Relaxed structures: Ag(001) on V2O5(001) (shcherbinaite structure)

The metal film is strained to fit the substrate, and the learned potential PET-MAD placed it. DFT then relaxed the substrate's upper half and the film's two nearest planes, with the rest of the film rigid.

The substrate's slab alone (60 O and 24 V atoms), relaxed in r2SCAN+rVV10:
84
Lattice="-10.6112 0 0 -3.5371 -11.5532 0 0 0 27.2834" pbc="T T F"
O -12.379 -7.507 5.501
O -8.842 -7.507 5.501
O -5.305 -7.507 5.501
O -8.842 -4.045 5.5
O -5.305 -4.045 5.5
O -1.768 -4.045 5.5
V -12.379 -7.499 7.06
V -8.842 -7.499 7.06
V -5.305 -7.499 7.06
V -8.842 -4.052 7.059
V -5.305 -4.052 7.059
V -1.768 -4.052 7.059
O -10.611 -7.916 7.532
O -7.074 -7.916 7.532
O -3.537 -7.916 7.532
O -8.842 -5.776 7.499
O -5.305 -5.776 7.499
O -1.768 -5.776 7.499
O -10.611 -3.635 7.531
O -7.074 -3.635 7.531
O -3.537 -3.635 7.531
O -12.38 -9.503 7.565
O -8.842 -9.503 7.565
O -5.305 -9.503 7.565
O -8.842 -2.049 7.565
O -5.305 -2.049 7.565
O -1.768 -2.049 7.565
O -7.074 0.001 7.566
O -3.537 0.001 7.566
O 0 0.001 7.566
V -10.611 -9.843 8.079
V -7.074 -9.843 8.079
V -3.537 -9.843 8.079
V -10.611 -1.709 8.079
V -7.074 -1.709 8.079
V -3.537 -1.709 8.079
O -10.611 -9.858 9.652
O -7.074 -9.858 9.652
O -3.537 -9.858 9.652
O -10.611 -1.695 9.652
O -7.074 -1.695 9.652
O -3.537 -1.695 9.652
O -12.38 -7.472 9.777
O -8.843 -7.472 9.777
O -5.306 -7.472 9.777
O -8.843 -4.081 9.777
O -5.306 -4.081 9.777
O -1.769 -4.081 9.777
V -12.38 -7.486 11.35
V -8.843 -7.486 11.35
V -5.306 -7.486 11.35
V -8.843 -4.067 11.35
V -5.306 -4.067 11.35
V -1.769 -4.067 11.35
O -12.38 -9.412 11.898
O -8.843 -9.412 11.898
O -5.306 -9.412 11.898
O -10.611 -7.826 11.864
O -7.074 -7.826 11.864
O -3.537 -7.826 11.864
O -8.843 -5.777 11.863
O -5.306 -5.777 11.863
O -1.769 -5.777 11.863
O -10.611 -3.728 11.864
O -7.074 -3.728 11.864
O -3.537 -3.728 11.864
O -8.843 -2.141 11.897
O -5.306 -2.141 11.897
O -1.769 -2.141 11.897
O -7.074 0 11.93
O -3.537 0 11.93
O 0 0 11.93
V -10.612 -9.83 12.369
V -7.075 -9.83 12.369
V -3.537 -9.83 12.369
V -10.611 -1.724 12.369
V -7.074 -1.724 12.369
V -3.537 -1.724 12.369
O -10.612 -9.823 13.928
O -7.075 -9.823 13.928
O -3.538 -9.823 13.928
O -10.612 -1.73 13.928
O -7.075 -1.73 13.928
O -3.538 -1.73 13.928

The strained film alone (56 Ag atoms), relaxed in r2SCAN+rVV10:
56
Lattice="-10.6112 0 0 -3.5371 -11.5532 0 0 0 27.2834" pbc="T T F"
Ag -11.21 -11.51 16.362
Ag -7.167 -10.685 16.362
Ag -3.125 -9.86 16.362
Ag -9.694 -9.034 16.362
Ag -5.652 -8.209 16.362
Ag -12.22 -7.384 16.362
Ag -8.178 -6.559 16.362
Ag -4.136 -5.734 16.362
Ag -10.704 -4.908 16.362
Ag -6.662 -4.083 16.362
Ag -2.62 -3.258 16.362
Ag -9.189 -2.433 16.362
Ag -5.146 -1.607 16.362
Ag -1.104 -0.782 16.362
Ag -9.188 -11.097 18.29
Ag -5.146 -10.272 18.29
Ag -11.715 -9.447 18.29
Ag -7.672 -8.621 18.29
Ag -3.63 -7.796 18.29
Ag -10.199 -6.971 18.29
Ag -6.156 -6.146 18.29
Ag -2.114 -5.321 18.29
Ag -8.683 -4.495 18.29
Ag -4.64 -3.67 18.29
Ag -11.209 -2.845 18.29
Ag -7.167 -2.02 18.29
Ag -3.125 -1.194 18.29
Ag -9.693 -0.369 18.29
Ag -11.207 -11.508 20.266
Ag -7.165 -10.682 20.266
Ag -3.123 -9.857 20.266
Ag -9.691 -9.032 20.266
Ag -5.649 -8.207 20.266
Ag -12.218 -7.382 20.266
Ag -8.176 -6.556 20.266
Ag -4.133 -5.731 20.266
Ag -10.702 -4.906 20.266
Ag -6.66 -4.081 20.266
Ag -2.617 -3.255 20.266
Ag -9.186 -2.43 20.266
Ag -5.144 -1.605 20.266
Ag -1.101 -0.78 20.266
Ag -9.186 -11.095 22.303
Ag -5.144 -10.27 22.303
Ag -11.713 -9.445 22.303
Ag -7.67 -8.619 22.303
Ag -3.628 -7.794 22.303
Ag -10.197 -6.969 22.303
Ag -6.154 -6.144 22.303
Ag -2.112 -5.319 22.303
Ag -8.681 -4.493 22.303
Ag -4.639 -3.668 22.303
Ag -11.207 -2.843 22.303
Ag -7.165 -2.018 22.303
Ag -3.123 -1.192 22.303
Ag -9.692 -0.367 22.303
